Relaxed crystal structures

LaGaGe2 (P-3m1), relaxed in r2SCAN:
{"group": "P-3m1", "cell": {"a": 4.365, "c": 11.256}, "sites": [["La", "2c", 0, 0, 0.1906], ["Ga", "2d", "1/3", "2/3", 0.4104], ["Ge", "2d", "1/3", "2/3", 0.0164], ["Ge", "2d", "1/3", "2/3", 0.6378]]}

LaRh3GaGe (P-6m2), relaxed in r2SCAN:
{"group": "P-6m2", "cell": {"a": 5.66, "c": 3.775}, "sites": [["La", "1a", 0, 0, 0], ["Ge", "1c", "1/3", "2/3", 0], ["Ga", "1e", "2/3", "1/3", 0], ["Rh", "3k", 0.4993, 0.5007, 0.5]]}

La2Zn15Ga2 (R-3m), relaxed in r2SCAN:
{"group": "R-3m", "cell": {"a": 9.096, "c": 13.082}, "sites": [["La", "6c", 0, 0, 0.335], ["Ga", "6c", 0, 0, 0.0976], ["Zn", "9d", 0.5, 0, 0.5], ["Zn", "18f", 0.2979, 0, 0], ["Zn", "18h", 0.4956, 0.5044, 0.1565]]}

LaCo3Ge2 (P6/mmm), relaxed in r2SCAN:
{"group": "P6/mmm", "cell": {"a": 5.438, "c": 3.559}, "sites": [["La", "1a", 0, 0, 0], ["Ge", "2c", "1/3", "2/3", 0], ["Co", "3g", 0.5, 0, 0.5]]}

LaNi3Ga2 (P6/mmm), relaxed in r2SCAN:
{"group": "P6/mmm", "cell": {"a": 5.334, "c": 3.791}, "sites": [["La", "1a", 0, 0, 0], ["Ga", "2c", "1/3", "2/3", 0], ["Ni", "3g", 0.5, 0, 0.5]]}
